Relaxed structures: P-6m2 NbN(10-11) on Pnma Sb2S3(100)

8 cells of NbN(10-11) on 2 of Sb2S3(100), with [10-1-2] along [010]; the film is strained by −0.1% and −4.9% in the plane and +1.3% along its normal. The learned potential PET-MAD placed the film on the substrate, for up to three pairs of terminations. DFT then relaxed up to 6 Å on each side of the interface, with the rest of the substrate held and the rest of the film rigid, and the same atoms of each slab alone.

The interface (56 N, 56 Nb, 48 S and 32 Sb atoms), relaxed in r2SCAN+rVV10:
192
Lattice="7.6777 0 0 0 11.2201 0 0 0 50.4" pbc="T T F"
S 0.951 2.081 7.28
S 4.79 2.081 7.28
Sb 2.872 0.428 7.97
Sb 6.71 0.428 7.97
S 2.871 4.945 8.021
S 6.71 4.945 8.021
S 0.956 9.772 9.097
S 4.794 9.772 9.097
Sb 0.952 3.829 9.208
Sb 4.791 3.829 9.208
Sb 2.875 7.598 9.958
Sb 6.714 7.598 9.958
S 2.875 1.307 10.24
S 6.713 1.307 10.24
S 0.954 6.249 10.992
S 4.793 6.249 10.992
Sb 0.949 10.801 11.333
Sb 4.788 10.801 11.333
S 2.873 9.023 12.008
S 6.712 9.023 12.008
S 0.96 3.47 13.011
S 4.799 3.47 13.011
Sb 2.879 5.224 13.663
Sb 6.718 5.224 13.663
S 2.879 0.681 13.935
S 6.718 0.681 13.935
S 0.96 6.979 14.783
S 4.799 6.979 14.783
Sb 0.96 1.948 15.028
Sb 4.799 1.948 15.028
Sb 2.879 9.272 15.684
Sb 6.718 9.272 15.684
S 2.879 4.241 15.929
S 6.718 4.241 15.929
S 0.96 10.539 16.777
S 4.799 10.539 16.777
Sb 0.96 5.997 17.049
Sb 4.799 5.997 17.049
S 2.879 7.751 17.701
S 6.718 7.751 17.701
S 0.96 2.14 18.732
S 4.799 2.14 18.732
Sb 2.879 0.387 19.384
Sb 6.718 0.387 19.384
S 2.879 4.929 19.656
S 6.718 4.929 19.656
S 0.96 9.851 20.505
S 4.799 9.851 20.505
Sb 0.96 3.662 20.75
Sb 4.799 3.662 20.75
Sb 2.879 7.558 21.405
Sb 6.718 7.558 21.405
S 2.879 1.369 21.65
S 6.718 1.369 21.65
S 0.96 6.291 22.499
S 4.799 6.291 22.499
Sb 0.96 10.834 22.771
Sb 4.799 10.834 22.771
S 2.879 9.08 23.423
S 6.718 9.08 23.423
S 0.549 2.849 24.565
S 4.197 3.737 24.589
Sb 3.267 5.985 25.134
Sb 7.135 4.908 25.282
S 2.468 0.489 25.549
S 5.725 0.65 25.784
Sb 4.127 2.35 26.695
Sb 0.159 1.731 26.782
S 1.453 5.515 26.786
Sb 5.279 9.232 26.768
S 4.896 6.633 26.909
Sb 2.394 9.671 26.899
S 6.372 3.752 27.337
S 5.83 9.353 29.233
S 2.018 10.856 29.169
S 5.658 1.338 29.289
S 1.748 2.716 29.283
S 1.529 7.925 29.288
Sb 0.484 5.557 29.367
Sb 4.238 5.561 29.356
Nb 2.219 1.15 31.153
Nb 2.172 9.506 31.188
Nb 6.053 10.952 31.172
Nb 6.024 2.576 31.257
Nb 2.208 3.973 31.27
Nb 2.248 6.705 31.308
Nb 6.008 8.085 31.254
Nb 6.039 5.342 31.379
N 0.038 1.129 31.669
N 3.875 2.543 31.696
N 0.018 3.952 31.726
N 0.035 6.714 31.731
N 3.892 8.129 31.688
N 0.021 9.534 31.685
N 3.884 10.949 31.659
N 3.872 5.32 31.766
Nb 4.323 1.12 33.204
Nb 0.495 2.521 33.216
Nb 0.488 8.145 33.225
Nb 4.326 9.547 33.202
Nb 0.494 10.945 33.195
Nb 4.323 3.917 33.268
Nb 0.502 5.331 33.265
Nb 4.329 6.747 33.27
N 2.148 1.125 33.519
N 5.985 2.516 33.533
N 2.143 3.921 33.549
N 5.983 8.146 33.529
N 2.145 9.542 33.519
N 5.982 10.944 33.505
N 5.974 5.329 33.58
N 2.148 6.741 33.552
Nb 6.455 1.12 35.152
Nb 2.613 2.519 35.166
Nb 6.46 3.923 35.178
Nb 2.618 5.331 35.183
Nb 6.459 6.738 35.179
Nb 2.615 8.143 35.169
Nb 6.455 9.544 35.153
Nb 2.615 10.941 35.15
N 4.263 1.12 35.469
N 0.425 2.521 35.473
N 4.263 3.922 35.489
N 0.427 5.33 35.489
N 4.263 6.738 35.489
N 0.425 8.142 35.475
N 4.265 9.541 35.468
N 0.424 10.941 35.466
Nb 0.912 1.123 37.101
Nb 4.751 2.526 37.101
Nb 0.912 3.928 37.101
Nb 4.751 5.331 37.101
Nb 0.912 6.733 37.101
Nb 4.751 8.136 37.101
Nb 0.912 9.538 37.101
Nb 4.751 10.941 37.101
N 6.397 1.123 37.415
N 2.558 2.525 37.415
N 6.397 3.928 37.415
N 2.558 5.33 37.415
N 6.397 6.733 37.415
N 2.558 8.135 37.415
N 6.397 9.538 37.415
N 2.558 10.94 37.415
Nb 3.051 1.123 39.033
Nb 6.89 2.525 39.033
Nb 3.051 3.928 39.033
Nb 6.89 5.33 39.033
Nb 3.051 6.733 39.033
Nb 6.89 8.135 39.033
Nb 3.051 9.538 39.033
Nb 6.89 10.94 39.033
N 0.854 1.123 39.341
N 4.693 2.525 39.341
N 0.854 3.928 39.341
N 4.693 5.33 39.341
N 0.854 6.733 39.341
N 4.693 8.135 39.341
N 0.854 9.538 39.341
N 4.693 10.94 39.341
Nb 5.179 1.123 40.975
Nb 1.34 2.525 40.975
Nb 5.179 3.928 40.975
Nb 1.34 5.33 40.975
Nb 5.179 6.732 40.975
Nb 1.34 8.135 40.975
Nb 5.179 9.537 40.975
Nb 1.34 10.94 40.975
N 2.995 1.122 41.268
N 6.834 2.524 41.268
N 2.995 3.927 41.268
N 6.834 5.329 41.268
N 2.995 6.732 41.268
N 6.834 8.134 41.268
N 2.995 9.537 41.268
N 6.834 10.939 41.268
Nb 7.351 1.125 42.878
Nb 3.512 2.527 42.878
Nb 7.351 3.93 42.878
Nb 3.512 5.332 42.878
Nb 7.351 6.735 42.878
Nb 3.512 8.137 42.878
Nb 7.351 9.54 42.878
Nb 3.512 10.943 42.878
N 5.044 1.123 43.114
N 1.205 2.525 43.114
N 5.044 3.928 43.114
N 1.205 5.33 43.114
N 5.044 6.733 43.114
N 1.205 8.135 43.114
N 5.044 9.538 43.114
N 1.205 10.94 43.114

The strained slab of P-6m2 NbN(10-11) alone (56 N and 56 Nb atoms), relaxed in r2SCAN+rVV10:
112
Lattice="7.6777 0 0 0 11.2201 0 0 0 25.6" pbc="T T F"
Nb 2.223 1.117 6.867
Nb 6.062 2.519 6.867
Nb 2.223 3.922 6.867
Nb 6.062 5.324 6.867
Nb 2.223 6.727 6.867
Nb 6.062 8.129 6.867
Nb 2.223 9.532 6.867
Nb 6.062 10.934 6.867
N 0.077 1.117 7.226
N 3.916 2.519 7.226
N 0.077 3.922 7.226
N 3.916 5.324 7.226
N 0.077 6.727 7.226
N 3.916 8.129 7.226
N 0.077 9.532 7.226
N 3.916 10.934 7.226
Nb 4.364 1.117 8.79
Nb 0.525 2.519 8.79
Nb 4.364 3.922 8.79
Nb 0.525 5.324 8.79
Nb 4.364 6.727 8.79
Nb 0.525 8.129 8.79
Nb 4.364 9.532 8.79
Nb 0.525 10.934 8.79
N 2.182 1.117 9.074
N 6.021 2.519 9.074
N 2.182 3.922 9.074
N 6.021 5.324 9.074
N 2.182 6.727 9.074
N 6.021 8.129 9.074
N 2.182 9.532 9.074
N 6.021 10.934 9.074
Nb 6.485 1.117 10.722
Nb 2.646 2.519 10.722
Nb 6.485 3.922 10.722
Nb 2.646 5.324 10.722
Nb 6.485 6.727 10.722
Nb 2.646 8.129 10.722
Nb 6.485 9.532 10.722
Nb 2.646 10.934 10.722
N 4.294 1.117 11.033
N 0.455 2.519 11.033
N 4.294 3.922 11.033
N 0.455 5.324 11.033
N 4.294 6.727 11.033
N 0.455 8.129 11.033
N 4.294 9.532 11.033
N 0.455 10.934 11.033
Nb 0.941 1.117 12.658
Nb 4.78 2.519 12.658
Nb 0.941 3.922 12.658
Nb 4.78 5.324 12.658
Nb 0.941 6.727 12.658
Nb 4.78 8.129 12.658
Nb 0.941 9.532 12.658
Nb 4.78 10.934 12.658
N 6.426 1.116 12.972
N 2.587 2.519 12.972
N 6.426 3.921 12.972
N 2.587 5.324 12.972
N 6.426 6.726 12.972
N 2.587 8.129 12.972
N 6.426 9.531 12.972
N 2.587 10.934 12.972
Nb 3.08 1.116 14.59
Nb 6.919 2.518 14.59
Nb 3.08 3.921 14.59
Nb 6.919 5.324 14.59
Nb 3.08 6.726 14.59
Nb 6.919 8.129 14.59
Nb 3.08 9.531 14.59
Nb 6.919 10.934 14.59
N 0.883 1.116 14.898
N 4.722 2.519 14.898
N 0.883 3.921 14.898
N 4.722 5.324 14.898
N 0.883 6.726 14.898
N 4.722 8.129 14.898
N 0.883 9.531 14.898
N 4.722 10.934 14.898
Nb 5.207 1.116 16.532
Nb 1.369 2.518 16.532
Nb 5.207 3.921 16.532
Nb 1.369 5.324 16.532
Nb 5.207 6.726 16.532
Nb 1.369 8.129 16.532
Nb 5.207 9.531 16.532
Nb 1.369 10.934 16.532
N 3.024 1.115 16.825
N 6.863 2.518 16.825
N 3.024 3.92 16.825
N 6.863 5.323 16.825
N 3.024 6.725 16.825
N 6.863 8.128 16.825
N 3.024 9.53 16.825
N 6.863 10.933 16.825
Nb 7.38 1.118 18.435
Nb 3.541 2.521 18.435
Nb 7.38 3.923 18.435
Nb 3.541 5.326 18.435
Nb 7.38 6.728 18.435
Nb 3.541 8.131 18.435
Nb 7.38 9.533 18.435
Nb 3.541 10.936 18.435
N 5.073 1.116 18.671
N 1.234 2.519 18.671
N 5.073 3.921 18.671
N 1.234 5.324 18.671
N 5.073 6.726 18.671
N 1.234 8.129 18.671
N 5.073 9.531 18.671
N 1.234 10.934 18.671
